Relaxed point defects in NdAuIn (P-62m)

Each is one defect in a periodic cell, named by the atoms that it adds and removes. Nearby atoms may have rearranged, and its site needn't be the most stable one. Unless it was free, the lattice is the bulk crystal's, which may come from another functional.

One Nd vacancy (Au18In18Nd17), relaxed in PBEsol:
53
Lattice="7.7238 0 -8.2134 -3.8619 6.689 -8.2134 3.8619 6.689 8.2134" pbc="T T T"
Au 3.891 6.69 -12.337
In 4.866 4.999 -10.277
In 4.866 8.381 -10.277
In 1.824 6.69 -10.193
Nd 6.177 2.748 -8.216
Nd 2.27 3.971 -8.215
Au 3.868 6.69 -8.229
Nd 7.063 6.69 -8.213
Nd 2.27 9.408 -8.215
Nd 6.177 10.631 -8.216
In 1.819 6.69 -6.261
Au 3.887 2.239 -6.166
Au 7.76 4.455 -6.168
In -2.786 5.026 -6.221
In 4.862 4.998 -6.17
In -2.786 8.353 -6.221
In 4.862 8.381 -6.17
Au 7.76 8.925 -6.168
Au 3.887 11.141 -6.166
In 5.779 0.001 -6.142
Au 0.04 4.443 -6.116
Au 0.04 8.937 -6.116
Nd 6.174 2.735 -4.116
Nd 2.303 3.951 -4.1
Nd -0.664 6.69 -4.13
Au 3.868 6.69 -4.129
Nd 7.049 6.69 -4.116
Nd 2.303 9.428 -4.1
Nd 6.174 10.645 -4.116
Au 3.906 2.253 -2.11
Au 7.753 4.455 -2.052
In 4.882 5.009 -2.05
In 1.927 6.69 -2.065
In 9.645 6.69 -2.062
In 4.882 8.37 -2.05
Au 7.753 8.925 -2.052
Au 3.906 11.126 -2.11
In 1.074 1.663 -1.997
Au 0.03 4.457 -2.048
Au 0.03 8.923 -2.048
In 1.074 11.717 -1.997
Nd 2.33 3.918 -0.008
Au 3.876 6.69 -0.001
Nd 7.055 6.69 -0.002
Au 11.564 6.69 0.005
Nd 2.33 9.462 -0.008
In 4.878 5.01 2.052
In 1.938 6.69 2.06
In 4.878 8.37 2.052
Nd 2.308 3.939 4.1
Au 3.899 6.69 4.135
Nd 7.052 6.69 4.124
Nd 2.308 9.441 4.1

One Au vacancy (Au17In18Nd18), relaxed in PBEsol:
53
Lattice="7.7238 0 -8.2134 -3.8619 6.689 -8.2134 3.8619 6.689 8.2134" pbc="T T T"
Au 3.862 6.689 -12.448
In 4.828 5.016 -10.334
In 1.931 6.689 -10.334
In 4.828 8.362 -10.334
Au 3.862 6.689 -8.254
Nd 6.098 2.816 -8.217
Nd 2.282 3.953 -8.213
Nd -0.61 6.689 -8.217
Nd 7.021 6.689 -8.213
Nd 2.282 9.425 -8.213
Nd 6.098 10.562 -8.217
In 4.829 5.015 -6.15
In 1.928 6.689 -6.15
In 4.829 8.363 -6.15
Au 3.843 2.232 -6.135
Au 0.011 4.444 -6.135
Au 7.731 4.477 -6.135
Au 0.011 8.934 -6.135
Au 7.731 8.901 -6.135
Au 3.843 11.146 -6.135
Nd 6.15 2.726 -4.153
Nd -0.715 6.689 -4.153
Nd 6.15 10.652 -4.153
Nd 2.276 3.942 -4.086
Au 3.862 6.689 -4.088
Nd 7.034 6.689 -4.086
Nd 2.276 9.436 -4.086
Au 3.883 2.241 -2.071
Au 7.704 4.447 -2.071
Au -0.001 4.483 -2.071
Au -0.001 8.895 -2.071
Au 7.704 8.931 -2.071
Au 3.883 11.137 -2.071
In 4.837 5 -2.041
In 1.912 6.689 -2.041
In 4.837 8.378 -2.041
In 0.955 1.654 -1.857
In 9.676 6.689 -1.857
In 0.955 11.724 -1.857
Nd 2.283 3.955 0.01
Au 3.862 6.689 0.042
Nd 7.019 6.689 0.01
Nd 2.283 9.423 0.01
In 0.96 1.662 1.867
In 9.667 6.689 1.867
In 0.96 11.716 1.867
In 4.831 5.011 2.106
In 1.924 6.689 2.106
In 4.831 8.367 2.106
Nd 2.288 3.963 4.141
Nd 7.01 6.689 4.141
Nd 2.288 9.415 4.141
Au 3.862 6.689 4.225

One In vacancy (Au18In17Nd18), relaxed in PBEsol:
53
Lattice="7.7238 0 -8.2134 -3.8619 6.689 -8.2134 3.8619 6.689 8.2134" pbc="T T T"
Au 3.866 6.689 -16.408
In 1.912 6.689 -14.351
Au 3.862 6.689 -12.251
In 4.813 5.049 -10.116
In 1.941 6.689 -10.15
In 4.813 8.328 -10.116
Nd 6.133 2.755 -8.213
Nd 2.238 4.018 -8.172
Nd -0.663 6.689 -8.171
Nd 7.092 6.689 -8.244
Nd 2.238 9.359 -8.172
Nd 6.133 10.623 -8.213
In 4.815 5.071 -6.338
In 4.815 8.307 -6.338
Au 3.859 2.233 -6.162
Au -0.06 4.415 -6.156
Au 7.724 4.456 -6.151
Au 1.789 6.689 -6.236
Au 7.724 8.921 -6.151
Au -0.06 8.962 -6.156
Au 3.859 11.145 -6.162
In 8.672 1.691 -6.128
In 8.672 11.687 -6.128
Nd 2.286 4.016 -4.2
Nd -0.671 6.689 -4.164
Au 3.899 6.689 -4.205
Nd 2.286 9.361 -4.2
Nd 6.132 2.737 -4.096
Nd 7.012 6.689 -4.138
Nd 6.132 10.64 -4.096
In 0.979 1.69 -2.062
Au 3.834 2.237 -2.088
Au 0.014 4.454 -2.102
In 4.835 4.987 -2.09
In 1.928 6.689 -2.139
In 4.835 8.391 -2.09
Au 0.014 8.923 -2.102
Au 3.834 11.14 -2.088
In 0.979 11.687 -2.062
Au 7.708 4.461 -2.05
In 9.625 6.689 -2.034
Au 7.708 8.916 -2.05
Au 3.847 6.689 -0.052
Nd 2.268 3.954 -0.022
Nd 7.005 6.689 -0.008
Nd 2.268 9.423 -0.022
In 4.826 5.014 2.034
In 1.915 6.689 2.044
In 4.826 8.363 2.034
Nd 2.26 3.953 4.121
Au 3.846 6.689 4.109
Nd 7.014 6.689 4.098
Nd 2.26 9.424 4.121
